Relaxed surfaces of Ta3Au4 (I4/mmm)

Miller indices refer to the conventional cell with roughly a = 3.4 Å, c = 21.6 Å. A slab's termination, or an adsorbate's site, needn't be the most stable one. Unless it was free, the lattice is the bulk crystal's, which may come from another functional.

A (110) slab (16 Au and 12 Ta atoms), relaxed in RPBE:
28
Lattice="4.8884 0 0 -2.4442 10.7345 0 0 0 22.2325" pbc="T T F"
Au -0.001 2.95 7.296
Au 2.444 4.541 7.3
Au 0 6.194 7.3
Au 2.445 7.785 7.296
Ta 2.444 1.452 7.586
Ta 0 9.283 7.586
Ta 0 0 7.655
Au 0 4.602 9.831
Au 2.444 6.133 9.831
Ta 0 1.585 9.856
Au 2.444 3.082 9.906
Au 0 7.653 9.906
Ta 2.444 9.15 9.856
Ta 2.444 0 9.958
Ta 0 0 12.274
Au 0 3.082 12.327
Au 2.444 7.653 12.327
Ta 2.444 1.585 12.377
Au 2.444 4.602 12.401
Au 0 6.133 12.401
Ta 0 9.15 12.377
Ta 2.444 0 14.577
Ta 0 1.452 14.647
Ta 2.444 9.283 14.647
Au 2.444 2.95 14.937
Au 0 4.541 14.932
Au 2.444 6.194 14.932
Au 0.001 7.785 14.937

A (110) slab with O added as an adsorbate (32 Au, 1 O and 24 Ta atoms), relaxed in RPBE with the first 28 atoms held:
57
Lattice="9.7767 0 0 -2.4442 10.7345 0 0 0 22.2325" pbc="T T F"
Au -0.001 2.95 6.046
Au 4.888 2.95 6.046
Au 2.445 7.785 6.046
Au 7.333 7.785 6.046
Au 2.444 4.541 6.05
Au 7.332 4.541 6.05
Au 0 6.194 6.05
Au 4.889 6.194 6.05
Ta 2.444 1.452 6.336
Ta 7.333 1.452 6.336
Ta 0 9.283 6.336
Ta 4.888 9.283 6.336
Ta 0 0 6.405
Ta 4.888 0 6.405
Ta 0 1.585 8.606
Ta 4.889 1.585 8.606
Au 0 4.602 8.581
Au 4.889 4.602 8.581
Au 2.444 6.133 8.581
Au 7.332 6.133 8.581
Ta 2.444 9.15 8.606
Ta 7.332 9.15 8.606
Ta 2.444 0 8.708
Ta 7.333 0 8.708
Au 2.444 3.082 8.656
Au 7.333 3.082 8.656
Au 0 7.653 8.656
Au 4.888 7.653 8.656
Ta 4.883 0 11.045
Ta 9.759 0 11.024
Ta 2.462 1.579 11.148
Ta 7.313 1.588 11.115
Au 0.004 3.072 11.075
Au 4.885 3.089 11.085
Au 2.444 4.612 11.134
Au 7.335 4.598 11.144
Au -0.005 6.127 11.129
Au 4.894 6.131 11.149
Au 2.442 7.647 11.082
Au 7.332 7.661 11.078
Ta 4.87 9.149 11.118
Ta 0.015 9.152 11.148
Ta 7.323 0.003 13.314
Ta -0.08 1.482 13.403
Ta 4.905 1.478 13.44
Ta 2.466 9.255 13.438
Ta 7.251 9.255 13.404
Ta -0.206 10.733 13.352
Au 2.381 2.987 13.638
Au -0.069 7.746 13.636
Au 7.278 2.977 13.693
Au 4.835 4.524 13.699
Au -0.05 4.555 13.671
Au 2.408 6.221 13.689
Au 7.266 6.167 13.685
Au 4.84 7.758 13.693
O 1.554 10.733 14.49

A (110) slab with O added as an adsorbate (32 Au, 1 O and 24 Ta atoms), relaxed in RPBE with the first 28 atoms held:
57
Lattice="9.7767 0 0 -2.4442 10.7345 0 0 0 22.2325" pbc="T T F"
Au -0.001 2.95 6.046
Au 4.888 2.95 6.046
Au 2.445 7.785 6.046
Au 7.333 7.785 6.046
Au 2.444 4.541 6.05
Au 7.332 4.541 6.05
Au 0 6.194 6.05
Au 4.889 6.194 6.05
Ta 2.444 1.452 6.336
Ta 7.333 1.452 6.336
Ta 0 9.283 6.336
Ta 4.888 9.283 6.336
Ta 0 0 6.405
Ta 4.888 0 6.405
Ta 0 1.585 8.606
Ta 4.889 1.585 8.606
Au 0 4.602 8.581
Au 4.889 4.602 8.581
Au 2.444 6.133 8.581
Au 7.332 6.133 8.581
Ta 2.444 9.15 8.606
Ta 7.332 9.15 8.606
Ta 2.444 0 8.708
Ta 7.333 0 8.708
Au 2.444 3.082 8.656
Au 7.333 3.082 8.656
Au 0 7.653 8.656
Au 4.888 7.653 8.656
Ta 0 0 11.043
Ta 4.888 0 11.034
Au 0.002 3.108 11.029
Au 7.33 7.626 11.029
Ta 2.439 1.561 11.147
Ta 7.338 1.555 11.15
Au 4.887 3.073 11.074
Au 7.327 4.596 11.143
Au 0.006 6.138 11.143
Au 2.446 7.662 11.074
Ta -0.005 9.179 11.15
Ta 4.893 9.173 11.147
Au 2.45 4.603 11.151
Au 4.883 6.132 11.151
Ta 2.53 0.003 13.386
Ta 4.892 1.468 13.406
Ta -0.01 1.621 13.372
Ta 7.343 9.113 13.372
Ta 2.441 9.267 13.406
Ta 4.802 10.732 13.386
Au 2.445 2.974 13.679
Au 7.325 2.977 13.683
Au -0.006 4.534 13.683
Au 4.889 4.529 13.688
Au 2.443 6.205 13.688
Au 7.338 6.201 13.683
Au 0.007 7.758 13.683
Au 4.888 7.761 13.679
O 0 0 14.51
